Relaxed structures from a DFT study of the aqueous cleavage of the Ga-N bond of [Ga(OH)3-NH2]⁻ (a cluster model of GaN in an alkali) by HF with H3O⁺; 3 further explicit waters, its parts already together

They can include metastable forms and fragments. Learned potentials proposed many of the starting structures.

The reactants' complex (1 F, 1 Ga, 15 H, 1 N and 7 O atoms, singlet), relaxed in B3LYP-D4 in a continuum of water:
25
pbc="F F F"
O 0.517 -0.768 -2.338
Ga 1.297 -1.222 -0.729
O 2.737 -2.354 -0.721
O 1.713 0.44 0.094
N -0.026 -2.068 0.482
F 1.53 0.504 2.466
O -0.004 2.411 -0.399
O -1.64 0.735 -1.862
O -2.207 -0.199 0.715
O -0.769 1.687 2.189
H 0.433 -1.53 -2.932
H 3.444 -2.05 -1.31
H 1.665 0.444 1.19
H -0.359 -2.966 0.115
H -0.854 -1.447 0.612
H -2.131 0.155 -0.198
H 1.114 1.197 -0.189
H -0.663 1.953 -0.969
H -0.373 2.341 0.51
H -2.178 0.919 -2.646
H -0.896 0.14 -2.155
H -1.781 0.483 1.282
H 0.376 -2.25 1.408
H 0.101 1.255 2.419
H -1.045 2.191 2.968

The products' complex (1 F, 1 Ga, 15 H, 1 N and 7 O atoms, singlet), relaxed in B3LYP-D4 in a continuum of water:
25
pbc="F F F"
O 0.274 1.104 -1.946
Ga -0.958 1.728 -0.712
O -1.923 0.293 -0.009
O 0.041 2.666 0.537
N 2.064 -0.508 -0.563
F -2.167 2.87 -1.491
O 1.646 0.973 1.839
O 0.403 -2.725 0.146
O -0.477 -0.875 2.034
O -1.635 -1.904 -1.578
H -0.152 0.581 -2.642
H -1.046 -0.439 1.353
H -0.522 3.162 1.15
H 2.172 -0.006 0.34
H 1.447 0.08 -1.181
H 2.976 -0.665 -1
H 2.193 1.414 2.504
H 1.087 1.683 1.413
H -2.828 0.539 0.237
H -0.31 -2.564 -0.516
H 1.582 -1.416 -0.378
H 0.293 -0.273 2.115
H 0.111 -2.181 0.917
H -1.826 -1.1 -1.027
H -2.443 -2.436 -1.541

An intermediate (1 F, 1 Ga, 15 H, 1 N and 7 O atoms, singlet), relaxed in B3LYP-D4 in a continuum of water:
25
pbc="F F F"
O -1.899 -0.042 1.063
Ga -1.721 -0.329 -0.744
O 0.94 2.395 -0.213
O -0.318 -1.46 -1.169
N -1.423 1.454 -1.547
F -3.256 -0.958 -1.508
O 0.39 -2.943 1.006
O 0.366 1.115 2.096
O 2.223 -0.896 1.546
O 2.058 -0.023 -1.127
H -2.067 -0.867 1.543
H -0.37 -2.928 1.607
H -0.472 -1.95 -1.991
H -2.225 2.077 -1.4
H -1.27 1.39 -2.559
H 1.309 3.283 -0.104
H 2.309 -0.592 0.613
H -0.587 1.91 -1.128
H 0.082 -2.461 0.196
H 0.763 2.045 0.703
H -0.47 0.695 1.774
H 1.616 -1.667 1.473
H 1.043 0.402 2.004
H 1.757 0.886 -0.909
H 1.222 -0.538 -1.224
